Relaxed structures from a DFT study of the rock-salt ZrN(001) / fcc Cu(111) junction

They can include metastable forms and reference structures, such as a clean host or a free molecule. Learned potentials proposed many of the starting structures, and made any amorphous part.

The stack (Cu75N40Zr40), relaxed in r2SCAN under constraints:
155
Lattice="9.1441 0 0 -0.1753 9.1408 0 0 0 34" pbc="T T F"
N 0 0 6.5
Zr 2.286 0 6.5
N 4.572 0 6.5
Zr 6.858 0 6.5
Zr -0.044 2.285 6.5
N 2.242 2.285 6.5
Zr 4.528 2.285 6.5
N 6.814 2.285 6.5
N -0.088 4.57 6.5
Zr 2.198 4.57 6.5
N 4.484 4.57 6.5
Zr 6.77 4.57 6.5
Zr -0.131 6.856 6.5
N 2.155 6.856 6.5
Zr 4.441 6.856 6.5
N 6.727 6.856 6.5
Zr 0 0 8.796
N 2.286 0 8.796
Zr 4.572 0 8.796
N 6.858 0 8.796
N -0.044 2.285 8.796
Zr 2.242 2.285 8.796
N 4.528 2.285 8.796
Zr 6.814 2.285 8.796
Zr -0.088 4.57 8.796
N 2.198 4.57 8.796
Zr 4.484 4.57 8.796
N 6.77 4.57 8.796
N -0.131 6.856 8.796
Zr 2.155 6.856 8.796
N 4.441 6.856 8.796
Zr 6.727 6.856 8.796
N 0.002 0 11.1
Zr 2.287 -0.001 11.093
N 4.571 0 11.085
Zr -0.044 2.285 11.099
N 2.242 2.283 11.1
Zr 4.529 2.284 11.1
N 6.815 2.283 11.081
N -0.086 4.57 11.081
Zr 2.2 4.57 11.101
N 4.484 4.568 11.082
Zr 6.77 4.57 11.106
Zr -0.131 6.856 11.098
N 2.154 6.856 11.086
Zr 4.443 6.854 11.108
N 6.729 6.856 11.082
Zr 6.683 9.14 11.103
Zr 2.243 2.279 13.412
Zr 6.808 2.285 13.39
N 9.099 2.287 13.449
Zr -0.087 4.577 13.391
Zr 4.483 4.566 13.391
N 6.77 4.571 13.445
Zr 2.155 6.858 13.396
N 4.444 6.853 13.448
Zr 6.733 6.857 13.391
Zr -0.169 9.139 13.413
Zr 4.394 9.14 13.396
N 2.286 -0.001 13.461
N 6.86 0.001 13.451
N 4.524 2.282 13.454
N 2.199 4.568 13.451
N -0.128 6.86 13.455
N 0.008 0.013 15.64
N 2.228 2.277 15.639
N 6.803 2.288 15.596
N 4.476 4.556 15.608
N 9.054 4.582 15.596
N 2.163 6.854 15.606
N 6.742 6.864 15.608
N 4.397 9.132 15.607
Zr 4.454 6.842 15.744
Zr 4.548 2.3 15.793
Zr 9.077 2.308 15.751
Zr 2.207 4.584 15.764
Zr 6.762 4.578 15.753
Zr 8.999 6.836 15.798
Zr 2.13 9.124 15.818
Zr 6.668 9.133 15.762
Cu 0.056 0.311 17.97
Cu 1.92 2.213 17.98
Cu 3.687 4.039 18.324
Cu 2.984 6.48 18.315
Cu 7.23 7.651 18.321
Cu 4.776 8.304 18.318
Cu 6.775 0.966 18.413
Cu 8.59 2.773 18.438
Cu 6.135 3.409 18.403
Cu 1.217 4.624 18.411
Cu 7.906 5.216 18.404
Cu 5.448 5.854 18.393
Cu 4.326 1.602 18.472
Cu 0.535 7.06 18.474
Cu 2.311 8.931 18.512
Cu 0.54 1.693 20.307
Cu 2.287 3.533 20.371
Cu 6.517 4.801 20.449
Cu 4.063 5.401 20.43
Cu 5.871 7.243 20.43
Cu 3.424 7.835 20.433
Cu 7.704 9.053 20.371
Cu 5.397 0.523 20.452
Cu 2.95 1.149 20.478
Cu 7.192 2.354 20.466
Cu 4.741 2.987 20.459
Cu 8.977 4.173 20.466
Cu 1.629 6.002 20.452
Cu 8.297 6.612 20.459
Cu 0.958 8.438 20.478
Cu 3.996 0.097 22.495
Cu 1.541 0.71 22.491
Cu 8.254 1.315 22.455
Cu 5.787 1.93 22.5
Cu 3.339 2.544 22.496
Cu 0.89 3.129 22.455
Cu 7.576 3.759 22.504
Cu 5.129 4.373 22.496
Cu 2.673 4.96 22.478
Cu 0.227 5.584 22.5
Cu 6.917 6.194 22.496
Cu 4.472 6.804 22.487
Cu 2.026 7.409 22.495
Cu 8.711 8.019 22.496
Cu 6.281 8.638 22.478
Cu 0.141 0.287 24.537
Cu 6.835 0.896 24.537
Cu 4.385 1.506 24.537
Cu 1.935 2.115 24.537
Cu 8.629 2.724 24.537
Cu 6.179 3.334 24.537
Cu 3.729 3.943 24.537
Cu 1.279 4.552 24.537
Cu 7.973 5.162 24.537
Cu 5.522 5.771 24.537
Cu 3.072 6.381 24.537
Cu 0.622 6.99 24.537
Cu 7.316 7.599 24.537
Cu 4.866 8.209 24.537
Cu 2.416 8.818 24.537
Cu 5.438 0.472 26.597
Cu 2.988 1.081 26.597
Cu 0.538 1.691 26.597
Cu 7.232 2.3 26.597
Cu 4.782 2.91 26.597
Cu 2.331 3.519 26.597
Cu 9.025 4.128 26.597
Cu 6.575 4.738 26.597
Cu 4.125 5.347 26.597
Cu 1.675 5.957 26.597
Cu 8.369 6.566 26.597
Cu 5.919 7.175 26.597
Cu 3.469 7.785 26.597
Cu 1.019 8.394 26.597
Cu 7.713 9.003 26.597

The stack (Cu75N40Zr40), relaxed in r2SCAN under constraints:
155
Lattice="9.1441 0 0 -0.1753 9.1408 0 0 0 34" pbc="T T F"
N 0 0 6.5
Zr 2.286 0 6.5
N 4.572 0 6.5
Zr 6.858 0 6.5
Zr -0.044 2.285 6.5
N 2.242 2.285 6.5
Zr 4.528 2.285 6.5
N 6.814 2.285 6.5
N -0.088 4.57 6.5
Zr 2.198 4.57 6.5
N 4.484 4.57 6.5
Zr 6.77 4.57 6.5
Zr -0.131 6.856 6.5
N 2.155 6.856 6.5
Zr 4.441 6.856 6.5
N 6.727 6.856 6.5
Zr 0 0 8.796
N 2.286 0 8.796
Zr 4.572 0 8.796
N 6.858 0 8.796
N -0.044 2.285 8.796
Zr 2.242 2.285 8.796
N 4.528 2.285 8.796
Zr 6.814 2.285 8.796
Zr -0.088 4.57 8.796
N 2.198 4.57 8.796
Zr 4.484 4.57 8.796
N 6.77 4.57 8.796
N -0.131 6.856 8.796
Zr 2.155 6.856 8.796
N 4.441 6.856 8.796
Zr 6.727 6.856 8.796
Zr 2.286 0 11.106
N 4.574 0.002 11.089
Zr 6.858 0.001 11.096
N 9.142 0.002 11.084
Zr -0.044 2.286 11.097
N 2.241 2.286 11.082
Zr 4.527 2.286 11.098
N 6.814 2.286 11.106
Zr 2.197 4.571 11.105
N 4.485 4.57 11.083
Zr 6.77 4.571 11.096
N 9.054 4.569 11.089
Zr -0.131 6.856 11.104
N 2.154 6.856 11.08
Zr 4.439 6.857 11.104
N 6.726 6.857 11.082
N 2.287 0 13.448
Zr 4.576 0.004 13.398
Zr 9.143 0 13.394
Zr 2.238 2.285 13.392
Zr 6.814 2.285 13.42
N 2.195 4.57 13.446
Zr 4.483 4.573 13.393
Zr 9.052 4.567 13.399
N -0.132 6.854 13.447
Zr 2.154 6.856 13.388
N 4.44 6.859 13.446
Zr 6.726 6.859 13.392
N 6.86 0.004 13.456
N 4.528 2.288 13.452
N 9.097 2.283 13.456
N 6.767 4.57 13.452
N 4.589 0.018 15.615
N 2.238 2.284 15.6
N 6.811 2.288 15.646
N 4.474 4.582 15.596
N 9.038 4.554 15.616
N 2.156 6.855 15.608
N 6.728 6.859 15.6
N -0.167 9.133 15.6
Zr -0.017 2.285 15.795
Zr 4.499 2.288 15.777
Zr 2.2 4.588 15.757
Zr 6.766 4.598 15.778
Zr -0.115 6.856 15.758
Zr 4.423 6.855 15.759
Zr 2.11 9.124 15.757
Zr 6.685 9.115 15.797
Cu 6.78 2.32 17.871
Cu 4.958 0.461 18.195
Cu 8.604 4.177 18.194
Cu 0.544 8.434 18.347
Cu 2.519 1.102 18.401
Cu 1.895 3.543 18.415
Cu 3.69 5.35 18.366
Cu 1.233 5.989 18.374
Cu 7.915 6.602 18.401
Cu 5.462 7.179 18.415
Cu 3.003 7.794 18.374
Cu 0.057 1.74 18.489
Cu 4.345 2.912 18.461
Cu 6.14 4.742 18.461
Cu 7.23 9.051 18.489
Cu 3.616 0.057 20.417
Cu 5.442 1.85 20.355
Cu 7.217 3.659 20.353
Cu 2.292 4.941 20.441
Cu 8.976 5.519 20.416
Cu 4.067 6.75 20.441
Cu 1.623 7.372 20.446
Cu 1.148 0.662 20.455
Cu 7.842 1.273 20.479
Cu 2.946 2.491 20.47
Cu 0.503 3.122 20.456
Cu 4.739 4.316 20.478
Cu 6.529 6.143 20.471
Cu 8.323 7.975 20.456
Cu 5.851 8.574 20.456
Cu 8.896 0.236 22.504
Cu 6.441 0.842 22.496
Cu 4.01 1.459 22.475
Cu 1.545 2.067 22.504
Cu 8.243 2.678 22.496
Cu 5.8 3.273 22.461
Cu 3.336 3.897 22.509
Cu 0.893 4.509 22.495
Cu 7.579 5.096 22.475
Cu 5.128 5.724 22.509
Cu 2.68 6.333 22.495
Cu 0.225 6.934 22.492
Cu 6.923 7.549 22.503
Cu 4.469 8.154 22.495
Cu 2.031 8.774 22.492
Cu 5.042 0.425 24.542
Cu 2.592 1.034 24.542
Cu 0.142 1.644 24.542
Cu 6.836 2.253 24.542
Cu 4.386 2.863 24.542
Cu 1.936 3.472 24.542
Cu 8.63 4.081 24.542
Cu 6.18 4.691 24.542
Cu 3.73 5.3 24.542
Cu 1.28 5.909 24.542
Cu 7.974 6.519 24.542
Cu 5.523 7.128 24.542
Cu 3.073 7.738 24.542
Cu 0.623 8.347 24.542
Cu 7.317 8.956 24.542
Cu 3.645 0.001 26.602
Cu 1.195 0.61 26.602
Cu 7.889 1.22 26.602
Cu 5.439 1.829 26.602
Cu 2.989 2.438 26.602
Cu 0.539 3.048 26.602
Cu 7.233 3.657 26.602
Cu 4.782 4.267 26.602
Cu 2.332 4.876 26.602
Cu 9.026 5.485 26.602
Cu 6.576 6.095 26.602
Cu 4.126 6.704 26.602
Cu 1.676 7.314 26.602
Cu 8.37 7.923 26.602
Cu 5.92 8.532 26.602

The stack (Cu75N40Zr40), relaxed in r2SCAN under constraints:
155
Lattice="9.1441 0 0 -0.1753 9.1408 0 0 0 34" pbc="T T F"
N 0 0 6.5
Zr 2.286 0 6.5
N 4.572 0 6.5
Zr 6.858 0 6.5
Zr -0.044 2.285 6.5
N 2.242 2.285 6.5
Zr 4.528 2.285 6.5
N 6.814 2.285 6.5
N -0.088 4.57 6.5
Zr 2.198 4.57 6.5
N 4.484 4.57 6.5
Zr 6.77 4.57 6.5
Zr -0.131 6.856 6.5
N 2.155 6.856 6.5
Zr 4.441 6.856 6.5
N 6.727 6.856 6.5
Zr 0 0 8.796
N 2.286 0 8.796
Zr 4.572 0 8.796
N 6.858 0 8.796
N -0.044 2.285 8.796
Zr 2.242 2.285 8.796
N 4.528 2.285 8.796
Zr 6.814 2.285 8.796
Zr -0.088 4.57 8.796
N 2.198 4.57 8.796
Zr 4.484 4.57 8.796
N 6.77 4.57 8.796
N -0.131 6.856 8.796
Zr 2.155 6.856 8.796
N 4.441 6.856 8.796
Zr 6.727 6.856 8.796
Zr 2.285 0 11.107
Zr 6.858 0 11.096
Zr -0.044 2.285 11.106
N 2.243 2.286 11.08
Zr 4.527 2.285 11.103
N 6.813 2.285 11.082
N -0.088 4.572 11.08
Zr 2.198 4.571 11.101
N 4.485 4.572 11.091
Zr 6.771 4.57 11.102
Zr -0.131 6.856 11.104
N 2.156 6.856 11.086
Zr 4.44 6.856 11.091
N 6.725 6.856 11.097
N 4.398 9.139 11.09
N 8.967 9.14 11.083
N 2.285 0.001 13.448
Zr 9.137 -0.001 13.394
N -0.045 2.284 13.447
Zr 2.242 2.289 13.391
N 4.528 2.285 13.449
Zr 6.814 2.276 13.393
Zr -0.082 4.569 13.391
Zr 4.483 4.577 13.403
N 6.772 4.569 13.446
N -0.131 6.854 13.449
Zr 2.163 6.855 13.398
Zr 6.72 6.859 13.41
Zr 4.4 9.135 13.402
N 2.201 4.573 13.452
N 4.442 6.856 13.46
N 6.68 9.136 13.457
N 2.243 2.296 15.603
N 6.808 2.27 15.601
N -0.076 4.568 15.598
N 4.499 4.578 15.618
N 6.726 6.842 15.632
N 2.163 6.866 15.61
N 4.387 9.14 15.616
N 8.954 9.131 15.606
Zr 2.274 0.013 15.744
Zr 6.785 4.551 15.742
Zr 6.873 0.017 15.819
Zr -0.037 2.286 15.763
Zr 4.521 2.284 15.753
Zr 2.183 4.554 15.79
Zr -0.121 6.854 15.751
Zr 4.429 6.853 15.839
Cu 6.878 6.458 18.068
Cu 3.992 0.301 18.217
Cu 5.059 4.586 18.175
Cu 2.002 7.61 18.275
Cu 8.696 8.264 18.322
Cu 1.528 0.921 18.408
Cu 8.216 1.558 18.432
Cu 5.763 2.155 18.364
Cu 3.295 2.744 18.37
Cu 0.843 3.365 18.418
Cu 7.534 3.998 18.419
Cu 0.184 5.808 18.397
Cu 2.632 5.178 18.471
Cu 4.455 7.008 18.52
Cu 6.255 8.862 18.498
Cu 6.454 5.068 20.342
Cu 5.332 0.774 20.438
Cu 2.91 1.369 20.434
Cu 4.697 3.226 20.396
Cu 1.574 6.257 20.448
Cu 8.242 6.861 20.376
Cu 3.362 8.094 20.419
Cu 0.922 8.669 20.426
Cu 7.818 0.158 20.474
Cu 0.46 1.973 20.463
Cu 7.138 2.598 20.463
Cu 2.239 3.79 20.47
Cu 8.929 4.421 20.468
Cu 4.028 5.621 20.481
Cu 5.837 7.468 20.485
Cu 0.058 0.577 22.504
Cu 6.743 1.187 22.499
Cu 4.3 1.809 22.485
Cu 1.848 2.4 22.503
Cu 8.542 3.013 22.506
Cu 6.088 3.641 22.47
Cu 3.638 4.229 22.504
Cu 1.191 4.845 22.503
Cu 7.869 5.458 22.465
Cu 5.434 6.06 22.501
Cu 2.98 6.677 22.493
Cu 0.518 7.277 22.481
Cu 7.231 7.891 22.503
Cu 4.77 8.504 22.491
Cu 2.323 9.109 22.489
Cu 3.903 0.391 24.542
Cu 1.453 1.001 24.542
Cu 8.147 1.61 24.542
Cu 5.697 2.219 24.542
Cu 3.247 2.829 24.542
Cu 0.797 3.438 24.542
Cu 7.491 4.047 24.542
Cu 5.04 4.657 24.542
Cu 2.59 5.266 24.542
Cu 0.14 5.876 24.542
Cu 6.834 6.485 24.542
Cu 4.384 7.094 24.542
Cu 1.934 7.704 24.542
Cu 8.628 8.313 24.542
Cu 6.178 8.923 24.542
Cu 7.75 0.206 26.602
Cu 5.3 0.815 26.602
Cu 2.85 1.425 26.602
Cu 0.4 2.034 26.602
Cu 7.094 2.643 26.602
Cu 4.644 3.253 26.602
Cu 2.194 3.862 26.602
Cu 8.888 4.472 26.602
Cu 6.438 5.081 26.602
Cu 3.988 5.69 26.602
Cu 1.537 6.3 26.602
Cu 8.231 6.909 26.602
Cu 5.781 7.518 26.602
Cu 3.331 8.128 26.602
Cu 0.881 8.737 26.602

The stack (Cu75N40Zr40), relaxed in r2SCAN under constraints:
155
Lattice="9.1441 0 0 -0.1753 9.1408 0 0 0 34" pbc="T T F"
N 0 0 6.5
Zr 2.286 0 6.5
N 4.572 0 6.5
Zr 6.858 0 6.5
Zr -0.044 2.285 6.5
N 2.242 2.285 6.5
Zr 4.528 2.285 6.5
N 6.814 2.285 6.5
N -0.088 4.57 6.5
Zr 2.198 4.57 6.5
N 4.484 4.57 6.5
Zr 6.77 4.57 6.5
Zr -0.131 6.856 6.5
N 2.155 6.856 6.5
Zr 4.441 6.856 6.5
N 6.727 6.856 6.5
Zr 0 0 8.796
N 2.286 0 8.796
Zr 4.572 0 8.796
N 6.858 0 8.796
N -0.044 2.285 8.796
Zr 2.242 2.285 8.796
N 4.528 2.285 8.796
Zr 6.814 2.285 8.796
Zr -0.088 4.57 8.796
N 2.198 4.57 8.796
Zr 4.484 4.57 8.796
N 6.77 4.57 8.796
N -0.131 6.856 8.796
Zr 2.155 6.856 8.796
N 4.441 6.856 8.796
Zr 6.727 6.856 8.796
Zr -0.042 2.283 11.104
N 2.243 2.284 11.079
Zr 4.528 2.284 11.104
N 6.815 2.284 11.082
Zr 2.2 4.569 11.105
N 4.487 4.571 11.089
Zr 6.771 4.569 11.095
N 9.055 4.571 11.083
Zr -0.13 6.855 11.097
N 2.155 6.854 11.081
Zr 4.44 6.854 11.096
N 6.727 6.854 11.107
Zr 2.111 9.14 11.106
N 4.399 9.138 11.084
Zr 6.683 9.139 11.094
N 8.967 9.138 11.088
N 2.285 0 13.448
Zr 4.574 -0.001 13.393
N -0.043 2.282 13.446
Zr 2.243 2.285 13.389
N 4.529 2.287 13.448
Zr 6.815 2.282 13.391
Zr -0.086 4.568 13.393
N 2.202 4.571 13.447
Zr 4.489 4.574 13.398
Zr 2.158 6.855 13.391
Zr 6.726 6.857 13.42
Zr 8.965 9.138 13.398
N 6.773 4.571 13.453
N -0.131 6.853 13.453
N 4.443 6.858 13.456
N 6.682 9.138 13.456
N 4.563 0.008 15.598
N 2.24 2.286 15.609
N 6.811 2.28 15.598
N -0.078 4.558 15.595
N 4.501 4.587 15.613
N 2.157 6.857 15.599
N 6.727 6.851 15.644
N 8.95 9.122 15.612
Zr 2.285 0.017 15.757
Zr 6.856 0.024 15.802
Zr -0.028 2.285 15.76
Zr 4.509 2.284 15.76
Zr 6.774 4.542 15.782
Zr 2.195 4.552 15.76
Zr -0.105 6.853 15.78
Zr 4.412 6.855 15.8
Cu 6.76 6.806 17.87
Cu 4.937 4.947 18.194
Cu 8.58 8.659 18.208
Cu 3.852 0.686 18.337
Cu 1.392 1.326 18.369
Cu 8.078 1.942 18.409
Cu 5.628 2.519 18.391
Cu 3.163 3.132 18.366
Cu 0.707 3.77 18.363
Cu 2.503 5.576 18.413
Cu 1.878 8.016 18.387
Cu 6.308 0.072 18.485
Cu 7.404 4.378 18.457
Cu 0.053 6.206 18.456
Cu 4.34 7.381 18.486
Cu 2.776 1.745 20.442
Cu 0.33 2.368 20.44
Cu 4.567 3.596 20.414
Cu 2.105 4.178 20.441
Cu 6.327 5.456 20.356
Cu 8.104 7.264 20.361
Cu 0.786 9.059 20.417
Cu 7.691 0.546 20.456
Cu 5.218 1.143 20.457
Cu 7.01 2.975 20.472
Cu 8.802 4.804 20.481
Cu 3.894 5.996 20.457
Cu 1.452 6.63 20.471
Cu 5.7 7.846 20.478
Cu 3.249 8.456 20.455
Cu 6.273 0.117 22.51
Cu 3.814 0.726 22.505
Cu 1.364 1.33 22.493
Cu 8.067 1.948 22.508
Cu 5.601 2.555 22.501
Cu 3.164 3.163 22.493
Cu 0.71 3.77 22.509
Cu 7.39 4.391 22.496
Cu 4.962 4.992 22.484
Cu 2.498 5.592 22.509
Cu 0.043 6.222 22.497
Cu 6.752 6.813 22.481
Cu 4.295 7.42 22.51
Cu 1.844 8.045 22.502
Cu 8.539 8.638 22.485
Cu 2.412 0.304 24.546
Cu 9.106 0.914 24.546
Cu 6.656 1.523 24.546
Cu 4.206 2.133 24.546
Cu 1.756 2.742 24.546
Cu 8.45 3.351 24.546
Cu 6 3.961 24.546
Cu 3.55 4.57 24.546
Cu 1.1 5.179 24.546
Cu 7.794 5.789 24.546
Cu 5.344 6.398 24.546
Cu 2.893 7.008 24.546
Cu 0.443 7.617 24.546
Cu 7.137 8.226 24.546
Cu 4.687 8.836 24.546
Cu 7.709 0.49 26.606
Cu 5.259 1.099 26.606
Cu 2.809 1.708 26.606
Cu 0.359 2.318 26.606
Cu 7.053 2.927 26.606
Cu 4.603 3.537 26.606
Cu 2.152 4.146 26.606
Cu 8.847 4.755 26.606
Cu 6.396 5.365 26.606
Cu 3.946 5.974 26.606
Cu 1.496 6.583 26.606
Cu 8.19 7.193 26.606
Cu 5.74 7.802 26.606
Cu 3.29 8.412 26.606
Cu 0.84 9.021 26.606

The stack (Cu74N40Zr40), relaxed in r2SCAN under constraints:
154
Lattice="9.1441 0 0 -0.1753 9.1408 0 0 0 34" pbc="T T F"
N 0 0 6.5
Zr 2.286 0 6.5
N 4.572 0 6.5
Zr 6.858 0 6.5
Zr -0.044 2.285 6.5
N 2.242 2.285 6.5
Zr 4.528 2.285 6.5
N 6.814 2.285 6.5
N -0.088 4.57 6.5
Zr 2.198 4.57 6.5
N 4.484 4.57 6.5
Zr 6.77 4.57 6.5
Zr -0.131 6.856 6.5
N 2.155 6.856 6.5
Zr 4.441 6.856 6.5
N 6.727 6.856 6.5
Zr 0 0 8.796
N 2.286 0 8.796
Zr 4.572 0 8.796
N 6.858 0 8.796
N -0.044 2.285 8.796
Zr 2.242 2.285 8.796
N 4.528 2.285 8.796
Zr 6.814 2.285 8.796
Zr -0.088 4.57 8.796
N 2.198 4.57 8.796
Zr 4.484 4.57 8.796
N 6.77 4.57 8.796
N -0.131 6.856 8.796
Zr 2.155 6.856 8.796
N 4.441 6.856 8.796
Zr 6.727 6.856 8.796
Zr 2.287 0.001 11.098
N 4.574 -0.001 11.084
Zr 6.857 0.001 11.101
N 2.24 2.285 11.077
Zr 4.528 2.284 11.108
N 6.815 2.284 11.084
Zr 9.099 2.284 11.096
Zr 2.2 4.571 11.1
N 4.486 4.573 11.076
Zr 6.77 4.57 11.095
N 9.055 4.572 11.081
Zr -0.132 6.858 11.086
N 2.153 6.857 11.081
Zr 4.442 6.858 11.1
N 6.729 6.857 11.11
N 8.967 9.139 11.11
Zr 4.565 0.003 13.389
Zr 2.238 2.282 13.377
N 4.525 2.289 13.431
Zr 6.813 2.294 13.39
N 9.098 2.282 13.441
N 2.2 4.57 13.432
Zr 4.489 4.575 13.376
N 6.771 4.575 13.448
Zr 9.054 4.571 13.383
Zr 2.154 6.858 13.382
N 4.444 6.859 13.441
Zr 6.732 6.855 13.424
Zr -0.174 9.138 13.425
N 2.108 9.14 13.448
N 6.859 -0.001 13.475
N -0.131 6.857 13.451
N 4.579 0.013 15.631
N 2.227 2.273 15.594
N 6.801 2.279 15.632
N -0.077 4.566 15.587
N 4.497 4.585 15.592
N 2.16 6.846 15.588
N 6.739 6.868 15.648
N 8.957 9.131 15.647
Zr -0.027 2.308 15.748
Zr 4.498 2.315 15.718
Zr 2.215 4.556 15.727
Zr 4.419 6.839 15.746
Zr 2.317 0.017 15.779
Zr 6.81 0.047 15.752
Zr 6.753 4.541 15.782
Zr -0.094 6.82 15.788
Cu 6.798 7.074 17.773
Cu 8.759 9.075 17.773
Cu 3.922 1.119 18.337
Cu 1.486 1.763 18.258
Cu 5.695 2.928 18.336
Cu 3.243 3.558 18.341
Cu 0.774 4.2 18.276
Cu 5.003 5.35 18.263
Cu 2.552 6.014 18.274
Cu 8.153 2.319 18.363
Cu 7.475 4.748 18.431
Cu 4.4 7.814 18.36
Cu 1.956 8.447 18.433
Cu 0.078 6.662 18.462
Cu 7.242 8.601 19.814
Cu 5.006 0.082 20.338
Cu 0.063 1.24 20.276
Cu 6.749 1.858 20.338
Cu 5.493 6.779 20.279
Cu 2.531 0.711 20.391
Cu 4.308 2.509 20.367
Cu 1.84 3.126 20.368
Cu 8.546 3.717 20.393
Cu 6.073 4.322 20.389
Cu 3.643 4.964 20.369
Cu 1.19 5.568 20.369
Cu 7.858 6.19 20.399
Cu 3.006 7.39 20.392
Cu 0.522 8.029 20.401
Cu 7.811 0.834 22.33
Cu 5.874 8.181 22.331
Cu 1.12 0.269 22.411
Cu 5.362 1.474 22.408
Cu 2.91 2.099 22.415
Cu 0.448 2.677 22.398
Cu 7.144 3.288 22.411
Cu 4.691 3.913 22.415
Cu 2.244 4.531 22.412
Cu 8.939 5.135 22.41
Cu 6.486 5.738 22.41
Cu 4.064 6.364 22.398
Cu 1.596 6.969 22.411
Cu 8.28 7.581 22.396
Cu 3.407 8.799 22.412
Cu 6.407 0.449 24.447
Cu 3.957 1.058 24.447
Cu 1.507 1.668 24.447
Cu 8.201 2.277 24.447
Cu 5.751 2.886 24.447
Cu 3.3 3.496 24.447
Cu 0.85 4.105 24.447
Cu 7.544 4.715 24.447
Cu 5.094 5.324 24.447
Cu 2.644 5.933 24.447
Cu 0.194 6.543 24.447
Cu 6.888 7.152 24.447
Cu 4.438 7.761 24.447
Cu 1.988 8.371 24.447
Cu 8.682 8.98 24.447
Cu 5.01 0.025 26.507
Cu 2.56 0.634 26.507
Cu 0.109 1.244 26.507
Cu 6.803 1.853 26.507
Cu 4.353 2.462 26.507
Cu 1.903 3.072 26.507
Cu 8.597 3.681 26.507
Cu 6.147 4.29 26.507
Cu 3.697 4.9 26.507
Cu 1.247 5.509 26.507
Cu 7.941 6.119 26.507
Cu 5.491 6.728 26.507
Cu 3.041 7.337 26.507
Cu 0.59 7.947 26.507
Cu 7.284 8.556 26.507

The stack (Cu76N40Zr40), relaxed in r2SCAN under constraints:
156
Lattice="9.1441 0 0 -0.1753 9.1408 0 0 0 34" pbc="T T F"
N 0 0 6.5
Zr 2.286 0 6.5
N 4.572 0 6.5
Zr 6.858 0 6.5
Zr -0.044 2.285 6.5
N 2.242 2.285 6.5
Zr 4.528 2.285 6.5
N 6.814 2.285 6.5
N -0.088 4.57 6.5
Zr 2.198 4.57 6.5
N 4.484 4.57 6.5
Zr 6.77 4.57 6.5
Zr -0.131 6.856 6.5
N 2.155 6.856 6.5
Zr 4.441 6.856 6.5
N 6.727 6.856 6.5
Zr 0 0 8.796
N 2.286 0 8.796
Zr 4.572 0 8.796
N 6.858 0 8.796
N -0.044 2.285 8.796
Zr 2.242 2.285 8.796
N 4.528 2.285 8.796
Zr 6.814 2.285 8.796
Zr -0.088 4.57 8.796
N 2.198 4.57 8.796
Zr 4.484 4.57 8.796
N 6.77 4.57 8.796
N -0.131 6.856 8.796
Zr 2.155 6.856 8.796
N 4.441 6.856 8.796
Zr 6.727 6.856 8.796
N 0.001 0.003 11.108
N 4.57 0.003 11.081
Zr 6.854 -0.001 11.095
N 2.24 2.285 11.11
Zr 4.532 2.289 11.102
N 6.817 2.284 11.087
Zr 9.097 2.289 11.079
N -0.086 4.568 11.088
Zr 2.2 4.574 11.092
N 4.482 4.569 11.079
Zr 6.768 4.572 11.108
N 2.152 6.858 11.082
Zr 4.441 6.856 11.106
N 6.728 6.858 11.078
Zr 9.009 6.852 11.098
Zr 2.114 9.139 11.088
N 2.287 0.001 13.447
Zr 9.141 0.004 13.418
Zr 2.237 2.29 13.421
N 4.528 2.288 13.441
Zr 6.82 2.289 13.387
Zr 4.481 4.579 13.383
N 6.766 4.574 13.45
Zr 9.055 4.566 13.389
Zr 2.157 6.852 13.386
N 4.439 6.858 13.45
Zr 6.718 6.857 13.383
N 9.009 6.857 13.441
Zr 4.399 9.138 13.385
N 6.858 0.002 13.45
N -0.044 2.286 13.454
N 2.197 4.569 13.452
N 0.011 0.005 15.575
N 4.58 0.009 15.6
N 2.239 2.274 15.587
N 6.826 2.289 15.615
N 4.478 4.573 15.6
N 9.054 4.561 15.619
N 2.142 6.845 15.6
N 6.723 6.861 15.599
Zr 4.584 2.296 15.732
Zr 8.999 6.799 15.734
Zr 9.056 2.331 15.83
Zr 2.231 4.615 15.8
Zr 6.745 4.592 15.763
Zr 4.453 6.847 15.788
Zr 2.159 9.094 15.772
Zr 6.636 9.112 15.791
Cu 2.404 2.283 17.541
Cu 8.963 9 17.513
Cu 6.705 2.88 18.299
Cu 8.507 4.7 18.278
Cu 4.708 1.077 18.43
Cu 4.297 3.517 18.43
Cu 1.139 6.752 18.419
Cu 7.825 7.088 18.445
Cu 3.214 8.126 18.416
Cu 6.081 5.286 18.505
Cu 3.657 5.845 18.504
Cu 5.491 7.697 18.502
Cu 7.141 0.499 18.581
Cu 0.028 2.241 18.61
Cu 1.75 4.308 18.581
Cu 1.77 0.47 18.795
Cu 2.832 3.015 20.444
Cu 8.291 8.577 20.443
Cu 5.311 2.434 20.482
Cu 7.128 4.258 20.487
Cu 8.92 6.102 20.476
Cu 5.916 0.003 20.586
Cu 3.493 0.594 20.572
Cu 7.718 1.852 20.581
Cu 0.398 3.709 20.577
Cu 4.664 4.853 20.569
Cu 2.217 5.543 20.588
Cu 6.485 6.709 20.572
Cu 4.034 7.293 20.585
Cu 1.58 7.944 20.589
Cu 0.999 1.305 20.774
Cu 6.329 1.423 22.617
Cu 3.904 2.043 22.578
Cu 8.151 3.249 22.616
Cu 5.717 3.85 22.59
Cu 3.251 4.465 22.598
Cu 0.798 5.104 22.615
Cu 7.505 5.672 22.589
Cu 5.052 6.289 22.623
Cu 2.602 6.911 22.639
Cu 0.129 7.516 22.58
Cu 6.84 8.126 22.597
Cu 4.381 8.729 22.635
Cu 2.109 0.206 22.656
Cu 8.754 0.799 22.652
Cu 1.47 2.695 22.654
Cu 7.399 0.398 24.666
Cu 4.949 1.007 24.666
Cu 2.499 1.617 24.666
Cu 0.049 2.226 24.666
Cu 6.743 2.835 24.666
Cu 4.292 3.445 24.666
Cu 1.842 4.054 24.666
Cu 8.536 4.664 24.666
Cu 6.086 5.273 24.666
Cu 3.636 5.882 24.666
Cu 1.186 6.492 24.666
Cu 7.88 7.101 24.666
Cu 5.43 7.71 24.666
Cu 2.98 8.32 24.666
Cu 0.53 8.929 24.666
Cu 3.552 0.583 26.726
Cu 1.101 1.193 26.726
Cu 7.795 1.802 26.726
Cu 5.345 2.411 26.726
Cu 2.895 3.021 26.726
Cu 0.445 3.63 26.726
Cu 7.139 4.239 26.726
Cu 4.689 4.849 26.726
Cu 2.239 5.458 26.726
Cu 8.933 6.068 26.726
Cu 6.483 6.677 26.726
Cu 4.033 7.286 26.726
Cu 1.582 7.896 26.726
Cu 8.276 8.505 26.726
Cu 5.826 9.115 26.726
